Relaxed structures from a DFT study of these cases:
- F in place of one N atom in the top plane of the N-terminated ε-TaN(10-11) surface
- F in place of one N atom 2.4 Å below the N-terminated ε-TaN(10-11) surface
- F in place of one N atom 4.8 Å below the N-terminated ε-TaN(10-11) surface

They can include metastable forms, forms that only their symmetry keeps from distorting, and reference structures, such as a clean host or a free molecule. Many lattices were held, and may come from another functional. Learned potentials proposed many of the starting structures, and made any amorphous part.

A slab (1 F, 44 N and 45 Ta atoms), relaxed in rev-vdW-DF2 with the first 33 atoms held:
90
Lattice="9.488 0 0 -3.4012 8.8574 0 0 0 25.2" pbc="T T F"
N 0.359 2.33 5.5
N 5.551 5.282 5.5
N 1.255 8.235 5.5
Ta 6.535 0.306 6.053
Ta 2.239 3.258 6.053
Ta -2.057 6.211 6.053
Ta 0.359 0.523 6.462
N 7.238 2.316 6.462
Ta 5.551 3.475 6.462
N 2.942 5.268 6.462
Ta 1.254 6.428 6.462
N -1.355 8.221 6.462
Ta 3.671 0.74 6.87
Ta -0.625 3.692 6.87
Ta 4.566 6.645 6.87
N 3.864 2.828 7.423
N -0.433 5.78 7.423
N 4.759 8.732 7.423
N 5.551 0.68 7.949
N 1.254 3.633 7.949
N 6.446 6.585 7.949
Ta 7.431 1.608 8.502
Ta 3.134 4.561 8.502
Ta -1.162 7.513 8.502
N 2.942 0.666 8.91
Ta 1.254 1.825 8.91
N -1.355 3.619 8.91
Ta 6.446 4.778 8.91
N 3.837 6.571 8.91
Ta 2.15 7.73 8.91
Ta 4.566 2.043 9.318
Ta 0.27 4.995 9.318
Ta 5.462 7.948 9.318
N -0.43 1.18 9.877
N 4.763 4.13 9.878
N 0.466 7.083 9.877
N 6.447 1.981 10.407
N 2.146 4.932 10.405
N -2.145 7.884 10.403
Ta 4.026 5.864 10.948
Ta -0.264 8.821 10.949
Ta 8.329 2.918 10.957
Ta 6.452 0.176 11.358
N 3.839 1.976 11.368
Ta 2.15 3.128 11.362
N -0.46 4.924 11.378
Ta -2.144 6.079 11.357
N 4.733 7.875 11.358
Ta 0.279 0.395 11.767
Ta 5.467 3.349 11.781
Ta 1.161 6.302 11.777
N 0.467 2.491 12.328
N 5.658 5.435 12.318
N 1.362 8.396 12.32
N 2.162 0.335 12.841
N 3.036 6.24 12.846
N 7.351 3.293 12.861
Ta 4.047 1.273 13.418
Ta -0.266 4.219 13.444
Ta 4.916 7.158 13.4
N 9.055 0.298 13.796
Ta 7.384 1.481 13.811
N 4.738 3.285 13.823
Ta 3.041 4.43 13.808
N 0.425 6.224 13.818
Ta -1.262 7.383 13.82
Ta 1.189 1.677 14.221
Ta 6.357 4.667 14.241
Ta 2.049 7.624 14.223
N 6.511 6.718 14.724
N 5.68 0.86 14.759
N 1.351 3.777 14.77
N 3.076 1.6 15.293
N 3.917 7.515 15.275
N -1.248 4.577 15.411
Ta 5.823 8.505 15.835
Ta 4.961 2.668 15.891
Ta 0.672 5.617 15.9
Ta 8.251 2.649 16.231
Ta 3.872 5.68 16.222
Ta -0.458 8.59 16.173
N 0.537 1.541 16.323
N 5.574 4.644 16.252
N 1.295 7.63 16.258
Ta 6.402 0.151 16.552
Ta 2.092 3.073 16.555
Ta -2.248 6.082 16.644
N 6.574 2.051 17.1
N 2.229 4.989 17.123
F 7.157 5.828 18.525

A slab (1 F, 44 N and 45 Ta atoms), relaxed in rev-vdW-DF2 with the first 33 atoms held:
90
Lattice="9.488 0 0 -3.4012 8.8574 0 0 0 25.2" pbc="T T F"
N 0.359 2.33 5.5
N 5.551 5.282 5.5
N 1.255 8.235 5.5
Ta 6.535 0.306 6.053
Ta 2.239 3.258 6.053
Ta -2.057 6.211 6.053
Ta 0.359 0.523 6.462
N 7.238 2.316 6.462
Ta 5.551 3.475 6.462
N 2.942 5.268 6.462
Ta 1.254 6.428 6.462
N -1.355 8.221 6.462
Ta 3.671 0.74 6.87
Ta -0.625 3.692 6.87
Ta 4.566 6.645 6.87
N 3.864 2.828 7.423
N -0.433 5.78 7.423
N 4.759 8.732 7.423
N 5.551 0.68 7.949
N 1.254 3.633 7.949
N 6.446 6.585 7.949
Ta 7.431 1.608 8.502
Ta 3.134 4.561 8.502
Ta -1.162 7.513 8.502
N 2.942 0.666 8.91
Ta 1.254 1.825 8.91
N -1.355 3.619 8.91
Ta 6.446 4.778 8.91
N 3.837 6.571 8.91
Ta 2.15 7.73 8.91
Ta 4.566 2.043 9.318
Ta 0.27 4.995 9.318
Ta 5.462 7.948 9.318
N -0.428 1.179 9.879
N 4.762 4.131 9.876
N 0.466 7.084 9.879
N 6.446 1.981 10.404
N 2.146 4.931 10.407
N -2.146 7.885 10.406
Ta 4.025 5.866 10.948
Ta 8.328 2.916 10.953
Ta -0.266 8.82 10.951
Ta 6.451 0.178 11.36
N 3.838 1.974 11.365
Ta 2.15 3.127 11.364
N -0.458 4.924 11.374
Ta -2.141 6.083 11.362
N 4.733 7.875 11.364
Ta 0.276 0.392 11.775
Ta 5.464 3.349 11.771
Ta 1.162 6.301 11.78
N 0.465 2.487 12.33
N 5.656 5.442 12.316
N 1.362 8.394 12.322
N 2.16 0.338 12.856
N 7.347 3.297 12.852
N 3.045 6.236 12.851
Ta 4.043 1.27 13.413
Ta -0.266 4.22 13.43
Ta 4.926 7.16 13.408
N 9.036 0.309 13.808
Ta 7.365 1.482 13.8
N 4.739 3.272 13.808
Ta 3.051 4.425 13.811
N 0.435 6.221 13.831
Ta -1.242 7.393 13.835
Ta 1.168 1.687 14.232
Ta 6.348 4.658 14.221
Ta 2.057 7.61 14.222
N 5.677 0.849 14.748
N 1.358 3.785 14.768
N 6.541 6.758 14.767
N 3.062 1.595 15.29
N -1.273 4.561 15.324
N 3.911 7.503 15.273
Ta 4.952 2.632 15.885
Ta 0.649 5.59 15.914
Ta 5.737 8.549 15.852
Ta 8.214 2.708 16.248
Ta 3.905 5.673 16.242
Ta -0.349 8.643 16.216
N 0.459 1.61 16.309
N 5.64 4.597 16.296
N 1.331 7.599 16.271
Ta -2.28 5.975 16.534
Ta 6.382 0.151 16.555
Ta 2.082 3.079 16.567
N 6.544 2.054 17.113
N 2.246 4.991 17.119
F -2.097 8.034 17.333

A slab (1 F, 44 N and 45 Ta atoms), relaxed in rev-vdW-DF2 with the first 33 atoms held:
90
Lattice="9.488 0 0 -3.4012 8.8574 0 0 0 25.2" pbc="T T F"
N 0.359 2.33 5.5
N 5.551 5.282 5.5
N 1.255 8.235 5.5
Ta 6.535 0.306 6.053
Ta 2.239 3.258 6.053
Ta -2.057 6.211 6.053
Ta 0.359 0.523 6.462
N 7.238 2.316 6.462
Ta 5.551 3.475 6.462
N 2.942 5.268 6.462
Ta 1.254 6.428 6.462
N -1.355 8.221 6.462
Ta 3.671 0.74 6.87
Ta -0.625 3.692 6.87
Ta 4.566 6.645 6.87
N 3.864 2.828 7.423
N -0.433 5.78 7.423
N 4.759 8.732 7.423
N 5.551 0.68 7.949
N 1.254 3.633 7.949
N 6.446 6.585 7.949
Ta 7.431 1.608 8.502
Ta 3.134 4.561 8.502
Ta -1.162 7.513 8.502
N 2.942 0.666 8.91
Ta 1.254 1.825 8.91
N -1.355 3.619 8.91
Ta 6.446 4.778 8.91
N 3.837 6.571 8.91
Ta 2.15 7.73 8.91
Ta 4.566 2.043 9.318
Ta 0.27 4.995 9.318
Ta 5.462 7.948 9.318
N -0.429 1.18 9.878
N 4.762 4.132 9.875
N 0.466 7.081 9.877
N 6.448 1.98 10.402
N 2.148 4.933 10.406
N -2.148 7.884 10.405
Ta -0.267 8.816 10.948
Ta 8.331 2.918 10.953
Ta 4.03 5.87 10.953
Ta 6.45 0.174 11.356
N 3.837 1.968 11.359
Ta 2.151 3.129 11.36
N -0.462 4.928 11.376
Ta -2.15 6.08 11.364
N 4.734 7.877 11.372
Ta 0.272 0.398 11.777
Ta 5.469 3.346 11.767
Ta 1.166 6.299 11.778
N 0.467 2.497 12.33
N 5.655 5.438 12.327
N 1.365 8.386 12.318
N 2.149 0.332 12.846
N 7.353 3.297 12.852
N 3.051 6.24 12.85
Ta 4.034 1.256 13.397
Ta -0.273 4.228 13.441
Ta 4.933 7.165 13.434
N 9.043 0.313 13.818
Ta 7.364 1.483 13.802
N 4.745 3.236 13.761
Ta 3.083 4.427 13.801
N 0.423 6.229 13.811
Ta -1.265 7.384 13.819
Ta 1.167 1.705 14.23
Ta 6.347 4.64 14.244
Ta 2.06 7.596 14.233
N 5.663 0.826 14.741
N 1.37 3.811 14.754
N 6.519 6.721 14.798
N 3.052 1.622 15.286
N 3.939 7.495 15.346
N -1.275 4.583 15.382
Ta 4.935 2.648 15.828
Ta 0.688 5.624 15.875
Ta 5.854 8.548 15.901
Ta 8.175 2.69 16.219
Ta 3.984 5.605 16.173
Ta -0.425 8.631 16.207
N 0.453 1.687 16.272
N 1.317 7.605 16.286
Ta 6.361 0.171 16.543
Ta 2.122 3.134 16.536
Ta -2.207 6.053 16.706
N 6.483 2.09 17.083
N 2.306 5.061 17.055
N -2.056 7.971 17.142
F 7.239 5.039 18.325

A slab (1 F, 44 N and 45 Ta atoms), relaxed in rev-vdW-DF2 with the first 33 atoms held:
90
Lattice="9.488 0 0 -3.4012 8.8574 0 0 0 25.2" pbc="T T F"
N 0.359 2.33 5.5
N 5.551 5.282 5.5
N 1.255 8.235 5.5
Ta 6.535 0.306 6.053
Ta 2.239 3.258 6.053
Ta -2.057 6.211 6.053
Ta 0.359 0.523 6.462
N 7.238 2.316 6.462
Ta 5.551 3.475 6.462
N 2.942 5.268 6.462
Ta 1.254 6.428 6.462
N -1.355 8.221 6.462
Ta 3.671 0.74 6.87
Ta -0.625 3.692 6.87
Ta 4.566 6.645 6.87
N 3.864 2.828 7.423
N -0.433 5.78 7.423
N 4.759 8.732 7.423
N 5.551 0.68 7.949
N 1.254 3.633 7.949
N 6.446 6.585 7.949
Ta 7.431 1.608 8.502
Ta 3.134 4.561 8.502
Ta -1.162 7.513 8.502
N 2.942 0.666 8.91
Ta 1.254 1.825 8.91
N -1.355 3.619 8.91
Ta 6.446 4.778 8.91
N 3.837 6.571 8.91
Ta 2.15 7.73 8.91
Ta 4.566 2.043 9.318
Ta 0.27 4.995 9.318
Ta 5.462 7.948 9.318
N -0.427 1.179 9.883
N 4.763 4.131 9.878
N 0.466 7.084 9.878
N 6.447 1.986 10.406
N 2.148 4.93 10.406
N -2.149 7.884 10.411
Ta 4.031 5.861 10.945
Ta -0.259 8.824 10.947
Ta 8.331 2.912 10.954
Ta 6.45 0.183 11.36
N 3.841 1.976 11.37
Ta 2.153 3.127 11.364
N -0.461 4.923 11.372
Ta -2.143 6.083 11.374
N 4.725 7.88 11.353
Ta 0.274 0.394 11.787
Ta 5.465 3.354 11.773
Ta 1.167 6.304 11.77
N 0.47 2.485 12.336
N 5.653 5.446 12.347
N 1.367 8.398 12.325
N 2.175 0.346 12.847
N 3.03 6.243 12.838
N 7.353 3.276 12.853
Ta 4.039 1.268 13.426
Ta -0.265 4.222 13.434
Ta 4.839 7.194 13.367
Ta 7.363 1.472 13.827
N 4.737 3.259 13.814
Ta 3.055 4.432 13.813
N 0.458 6.228 13.811
Ta -1.167 7.411 13.771
N 9.05 0.282 13.862
Ta 1.167 1.697 14.244
Ta 6.356 4.575 14.227
Ta 2.06 7.615 14.239
F 6.521 6.794 14.69
N 5.658 0.847 14.767
N 1.364 3.794 14.769
N 3.043 1.594 15.316
N -1.263 4.606 15.313
N 3.978 7.518 15.309
Ta 4.932 2.653 15.903
Ta 0.663 5.589 15.915
Ta 5.787 8.659 15.992
N 5.673 4.701 16.25
Ta 3.877 5.662 16.23
Ta -0.432 8.566 16.197
N 0.43 1.705 16.336
Ta 8.151 2.725 16.275
N 1.337 7.582 16.29
Ta 6.387 0.159 16.572
Ta 2.108 3.093 16.573
Ta -2.111 5.896 16.775
N 6.483 2.064 17.142
N 2.239 4.994 17.136
N -2.109 7.844 17.071

A slab (1 F, 44 N and 45 Ta atoms), relaxed in rev-vdW-DF2 with the first 33 atoms held:
90
Lattice="9.488 0 0 -3.4012 8.8574 0 0 0 25.2" pbc="T T F"
N 0.359 2.33 5.5
N 5.551 5.282 5.5
N 1.255 8.235 5.5
Ta 6.535 0.306 6.053
Ta 2.239 3.258 6.053
Ta -2.057 6.211 6.053
Ta 0.359 0.523 6.462
N 7.238 2.316 6.462
Ta 5.551 3.475 6.462
N 2.942 5.268 6.462
Ta 1.254 6.428 6.462
N -1.355 8.221 6.462
Ta 3.671 0.74 6.87
Ta -0.625 3.692 6.87
Ta 4.566 6.645 6.87
N 3.864 2.828 7.423
N -0.433 5.78 7.423
N 4.759 8.732 7.423
N 5.551 0.68 7.949
N 1.254 3.633 7.949
N 6.446 6.585 7.949
Ta 7.431 1.608 8.502
Ta 3.134 4.561 8.502
Ta -1.162 7.513 8.502
N 2.942 0.666 8.91
Ta 1.254 1.825 8.91
N -1.355 3.619 8.91
Ta 6.446 4.778 8.91
N 3.837 6.571 8.91
Ta 2.15 7.73 8.91
Ta 4.566 2.043 9.318
Ta 0.27 4.995 9.318
Ta 5.462 7.948 9.318
N -0.426 1.176 9.878
N 4.759 4.131 9.873
N 0.467 7.086 9.876
N 6.451 1.976 10.402
N 2.147 4.939 10.406
N -2.147 7.882 10.409
Ta 8.336 2.914 10.946
Ta 4.029 5.869 10.947
Ta -0.265 8.82 10.956
Ta 6.46 0.172 11.358
N 3.839 1.971 11.365
Ta 2.156 3.131 11.355
N -0.464 4.934 11.363
Ta -2.161 6.081 11.38
N 4.741 7.873 11.373
Ta 0.28 0.388 11.784
Ta 5.466 3.348 11.763
Ta 1.162 6.316 11.78
N 0.475 2.489 12.318
N 5.628 5.419 12.296
N 1.372 8.403 12.32
N 7.364 3.272 12.825
N 3.043 6.267 12.847
N 2.16 0.32 12.867
Ta 4.041 1.274 13.42
Ta -0.262 4.237 13.408
Ta 4.94 7.156 13.433
N 9.067 0.286 13.828
Ta 7.375 1.477 13.813
N 4.752 3.275 13.799
Ta 3.078 4.458 13.794
N 0.401 6.277 13.811
Ta -1.327 7.37 13.857
Ta 1.174 1.711 14.226
Ta 6.394 4.651 14.17
Ta 2.06 7.648 14.237
N 1.383 3.83 14.743
N 5.658 0.863 14.763
N 3.052 1.632 15.294
N -1.225 4.595 15.278
N 3.975 7.568 15.347
Ta 4.986 2.668 15.867
Ta 0.686 5.635 15.875
Ta 5.855 8.615 15.925
Ta 8.189 2.735 16.201
N 5.705 4.669 16.205
Ta 3.959 5.672 16.176
N 1.261 7.62 16.214
Ta -0.467 8.633 16.195
N 0.468 1.735 16.303
Ta 2.115 3.133 16.542
Ta -2.238 6.113 16.497
Ta 6.386 0.138 16.699
N 6.54 2.081 17.098
N 2.278 5.034 17.075
N -2.098 7.959 17.155
F 2.987 8.217 18.441

A slab (1 F, 44 N and 45 Ta atoms), relaxed in rev-vdW-DF2 with the first 33 atoms held:
90
Lattice="9.488 0 0 -3.4012 8.8574 0 0 0 25.2" pbc="T T F"
N 0.359 2.33 5.5
N 5.551 5.282 5.5
N 1.255 8.235 5.5
Ta 6.535 0.306 6.053
Ta 2.239 3.258 6.053
Ta -2.057 6.211 6.053
Ta 0.359 0.523 6.462
N 7.238 2.316 6.462
Ta 5.551 3.475 6.462
N 2.942 5.268 6.462
Ta 1.254 6.428 6.462
N -1.355 8.221 6.462
Ta 3.671 0.74 6.87
Ta -0.625 3.692 6.87
Ta 4.566 6.645 6.87
N 3.864 2.828 7.423
N -0.433 5.78 7.423
N 4.759 8.732 7.423
N 5.551 0.68 7.949
N 1.254 3.633 7.949
N 6.446 6.585 7.949
Ta 7.431 1.608 8.502
Ta 3.134 4.561 8.502
Ta -1.162 7.513 8.502
N 2.942 0.666 8.91
Ta 1.254 1.825 8.91
N -1.355 3.619 8.91
Ta 6.446 4.778 8.91
N 3.837 6.571 8.91
Ta 2.15 7.73 8.91
Ta 4.566 2.043 9.318
Ta 0.27 4.995 9.318
Ta 5.462 7.948 9.318
N -0.447 1.164 9.858
N 4.765 4.134 9.874
N 0.471 7.088 9.874
N 6.444 1.991 10.401
N 2.155 4.899 10.421
N -2.14 7.892 10.4
Ta 8.348 2.921 10.946
Ta -0.263 8.829 10.945
Ta 4.035 5.864 10.955
Ta 6.464 0.185 11.354
N 3.805 2.004 11.362
Ta 2.068 3.104 11.414
N -0.437 4.934 11.355
Ta -2.135 6.092 11.359
N 4.742 7.872 11.367
Ta 0.289 0.412 11.769
Ta 5.464 3.361 11.774
Ta 1.191 6.323 11.765
N 5.667 5.449 12.327
N 1.373 8.411 12.306
N 2.177 0.344 12.836
N 7.35 3.311 12.808
N 3.061 6.256 12.857
Ta 4.063 1.285 13.41
Ta -0.23 4.39 13.385
Ta 4.94 7.177 13.427
N 9.069 0.302 13.805
Ta 7.311 1.437 13.751
N 4.76 3.28 13.821
Ta 3.072 4.438 13.812
N 0.471 6.28 13.824
Ta -1.234 7.398 13.822
Ta 6.376 4.658 14.231
Ta 2.071 7.634 14.23
Ta 1.335 1.631 14.263
F -0.516 2.57 14.327
N 5.662 0.85 14.771
N 1.406 3.834 14.787
N 6.553 6.755 14.773
N 3.098 1.626 15.331
N -1.254 4.597 15.341
N 3.948 7.527 15.3
Ta 4.955 2.647 15.914
Ta 0.672 5.617 15.925
Ta 5.85 8.589 15.917
Ta 3.917 5.681 16.237
Ta -0.409 8.618 16.249
N 5.644 4.629 16.297
N 1.343 7.602 16.298
N 0.454 1.7 16.397
Ta 8.15 2.749 16.386
Ta 6.387 0.145 16.567
Ta 2.07 3.119 16.592
Ta -2.215 6.056 16.577
N 2.247 5.021 17.131
N -2.065 7.954 17.14
N 6.509 2.045 17.195

A slab (1 F, 44 N and 45 Ta atoms), relaxed in rev-vdW-DF2 with the first 33 atoms held:
90
Lattice="9.488 0 0 -3.4012 8.8574 0 0 0 25.2" pbc="T T F"
N 0.359 2.33 5.5
N 5.551 5.282 5.5
N 1.255 8.235 5.5
Ta 6.535 0.306 6.053
Ta 2.239 3.258 6.053
Ta -2.057 6.211 6.053
Ta 0.359 0.523 6.462
N 7.238 2.316 6.462
Ta 5.551 3.475 6.462
N 2.942 5.268 6.462
Ta 1.254 6.428 6.462
N -1.355 8.221 6.462
Ta 3.671 0.74 6.87
Ta -0.625 3.692 6.87
Ta 4.566 6.645 6.87
N 3.864 2.828 7.423
N -0.433 5.78 7.423
N 4.759 8.732 7.423
N 5.551 0.68 7.949
N 1.254 3.633 7.949
N 6.446 6.585 7.949
Ta 7.431 1.608 8.502
Ta 3.134 4.561 8.502
Ta -1.162 7.513 8.502
N 2.942 0.666 8.91
Ta 1.254 1.825 8.91
N -1.355 3.619 8.91
Ta 6.446 4.778 8.91
N 3.837 6.571 8.91
Ta 2.15 7.73 8.91
Ta 4.566 2.043 9.318
Ta 0.27 4.995 9.318
Ta 5.462 7.948 9.318
N -0.434 1.179 9.9
N 4.765 4.134 9.882
N 0.467 7.084 9.885
N 6.429 1.983 10.398
N 2.164 4.948 10.399
N -2.142 7.867 10.399
Ta 8.254 2.936 10.909
Ta 4.034 5.87 10.956
Ta -0.272 8.824 10.96
Ta 2.241 3.167 11.324
Ta 6.452 0.181 11.371
N 3.858 1.98 11.367
N -0.441 4.892 11.395
Ta -2.131 6.073 11.374
N 4.726 7.856 11.368
Ta 0.263 0.297 11.776
Ta 5.469 3.36 11.789
Ta 1.165 6.309 11.792
F 0.501 2.537 12.336
N 5.656 5.45 12.334
N 1.359 8.41 12.331
N 2.125 0.379 12.857
N 7.376 3.304 12.855
N 3.042 6.248 12.867
Ta 4.024 1.284 13.439
Ta 4.916 7.178 13.442
Ta -0.316 4.32 13.506
N 9.052 0.335 13.81
Ta 7.356 1.491 13.821
N 4.733 3.282 13.829
Ta 3.04 4.433 13.819
N 0.439 6.259 13.847
Ta -1.249 7.409 13.829
Ta 6.343 4.666 14.248
Ta 2.052 7.629 14.245
Ta 1.179 1.659 14.362
N 5.657 0.86 14.776
N 1.336 3.794 14.782
N 6.544 6.759 14.778
N 3.055 1.618 15.338
N -1.268 4.589 15.347
N 3.923 7.526 15.303
Ta 4.945 2.661 15.917
Ta 0.652 5.621 15.935
Ta 5.825 8.554 15.919
Ta 3.887 5.687 16.248
Ta 8.189 2.711 16.253
N 5.617 4.644 16.303
N 1.325 7.609 16.307
Ta -0.429 8.621 16.265
N 0.456 1.688 16.366
Ta 6.378 0.158 16.576
Ta 2.099 3.121 16.593
Ta -2.238 6.062 16.589
N 6.531 2.059 17.136
N 2.23 5.025 17.143
N -2.088 7.956 17.153
